Relaxed surfaces of LuScMg4Rh4 (Amm2)

Miller indices refer to the conventional cell with roughly a = 3.4 Å, b = 9.8 Å, c = 10.5 Å. A slab's termination, or an adsorbate's site, needn't be the most stable one. Unless it was free, the lattice is the bulk crystal's, which may come from another functional.

A (010) slab (3 Lu, 12 Mg, 12 Rh and 3 Sc atoms), relaxed in r2SCAN:
30
Lattice="3.2464 0 0 0 10.3031 0 0 0 31.1657" pbc="T T F"
Mg 0 2.652 7.828
Rh 0 0.223 8.765
Mg 1.623 5.281 8.953
Lu 1.623 8.622 9.968
Sc 1.623 1.528 10.331
Rh 0 3.638 10.292
Rh 0 6.566 10.604
Rh 0 10.16 11.755
Mg 1.623 4.986 11.99
Mg 0 2.453 12.937
Mg 0 7.766 12.951
Mg 1.623 10.267 13.938
Rh 0 5.247 14.041
Rh 0 1.416 15.583
Lu 1.623 3.561 15.583
Sc 1.623 6.788 15.583
Rh 0 8.788 15.583
Rh 0 5.247 17.124
Mg 1.623 10.267 17.227
Mg 0 2.453 18.229
Mg 0 7.766 18.215
Mg 1.623 4.986 19.175
Rh 0 10.16 19.41
Rh 0 6.566 20.562
Sc 1.623 1.528 20.835
Rh 0 3.638 20.874
Lu 1.623 8.622 21.198
Mg 1.623 5.281 22.213
Rh 0 0.223 22.401
Mg 0 2.652 23.337

A (010) slab (3 Lu, 12 Mg, 12 Rh and 3 Sc atoms), relaxed in r2SCAN with the first 10 atoms held:
30
Lattice="3.2464 0 0 0 10.3031 0 0 0 30.1484" pbc="T T F"
Mg 0 7.717 12.938
Mg 0 2.565 12.967
Rh 0 0.046 14.022
Mg 1.623 5.121 14.012
Sc 1.623 1.585 15.611
Rh 0 3.6 15.611
Rh 0 6.578 15.611
Lu 1.623 8.71 15.611
Rh 0 0.046 17.2
Mg 1.623 5.121 17.21
Mg 0 2.685 7.728
Mg 0 7.58 7.739
Mg 1.623 10.233 8.672
Rh 0 5.171 8.753
Rh 0 1.41 10.162
Rh 0 8.735 10.218
Lu 1.623 3.559 10.318
Sc 1.623 6.693 10.295
Mg 1.623 10.281 11.842
Rh 0 5.198 11.901
Mg 0 2.644 18.275
Mg 0 7.542 18.263
Mg 1.623 10.191 19.164
Rh 0 5.096 19.488
Rh 0 1.337 20.63
Rh 0 8.739 20.643
Sc 1.623 6.731 21.065
Lu 1.623 3.435 21.189
Mg 1.623 10.204 22.152
Rh 0 5.239 22.413

A (031) slab (4 Lu, 16 Mg, 16 Rh and 4 Sc atoms), relaxed in r2SCAN with the first 15 atoms held:
40
Lattice="3.2464 0 0 0 16.344 0 0 0 28.4787" pbc="T T F"
Rh 0 10.006 11.99
Rh 0 6.128 12.336
Mg 0 3.286 12.505
Rh 0 0.561 12.683
Rh 0 12.822 12.959
Lu 1.623 14.838 13.652
Mg 1.623 10.923 13.996
Mg 0 8.167 14.154
Mg 1.623 5.362 14.325
Sc 1.623 1.499 14.686
Rh 0 3.404 15.342
Rh 0 15.871 15.689
Mg 0 13.029 15.857
Rh 0 10.303 16.036
Rh 0 6.22 16.311
Mg 1.623 1.959 7.956
Sc 1.623 14.5 8.025
Rh 0 -0.001 8.824
Rh 0 12.786 8.992
Mg 0 10 9.188
Rh 0 7.271 9.481
Rh 0 2.9 9.845
Lu 1.623 5.09 10.081
Mg 1.623 1.014 10.727
Mg 0 14.626 10.856
Mg 1.623 11.968 10.979
Sc 1.623 8.076 11.337
Lu 1.623 8.231 17.065
Mg 1.623 4.311 17.336
Mg 0 1.625 17.472
Mg 1.623 15.074 17.635
Sc 1.623 11.223 18.038
Rh 0 13.188 18.805
Rh 0 9.291 19.035
Mg 0 6.311 19.197
Rh 0 3.561 19.292
Rh 0 16.201 19.465
Lu 1.623 1.77 20.385
Mg 1.623 14.392 20.563
Mg 0 11.345 20.718

A (021) slab (5 Lu, 20 Mg, 20 Rh and 5 Sc atoms), relaxed in r2SCAN with the first 14 atoms held:
50
Lattice="3.2464 0 0 0 23.1892 0 0 0 25.6882" pbc="T T F"
Rh 0 3.199 10.98
Lu 1.623 14.757 10.961
Rh 0 5.845 12.346
Sc 1.623 17.581 12.418
Mg 1.623 21.456 12.619
Rh 0 9.926 12.663
Mg 0 1.066 12.855
Mg 0 12.648 12.881
Mg 1.623 3.817 13.098
Rh 0 15.485 13.125
Lu 1.623 7.74 13.324
Rh 0 19.371 13.343
Rh 0 22.018 14.709
Sc 1.623 10.564 14.781
Sc 1.623 8.237 7.701
Mg 1.623 11.885 7.921
Rh 0 19.842 7.947
Rh 0 0.942 8.089
Mg 0 3.653 8.208
Mg 0 14.955 8.229
Mg 1.623 17.859 8.417
Lu 1.623 21.88 8.399
Rh 0 6.424 8.451
Rh 0 9.928 8.755
Rh 0 12.831 9.81
Sc 1.623 1.415 10.047
Mg 1.623 5.315 10.276
Rh 0 16.889 10.257
Mg 0 19.727 10.527
Mg 0 8.004 10.55
Rh 0 22.484 10.687
Mg 1.623 10.846 10.76
Mg 1.623 14.432 14.942
Rh 0 2.884 15.07
Mg 0 5.569 15.198
Mg 0 17.299 15.192
Mg 1.623 19.97 15.436
Rh 0 8.527 15.533
Lu 1.623 0.7 15.714
Rh 0 12.402 15.836
Rh 0 15.281 16.927
Sc 1.623 3.453 17.267
Mg 1.623 7.369 17.288
Rh 0 18.954 17.268
Mg 0 10.341 17.486
Mg 0 21.678 17.549
Rh 0 1.339 17.765
Rh 0 5.341 17.769
Mg 1.623 13.339 17.763
Lu 1.623 17.035 18.111
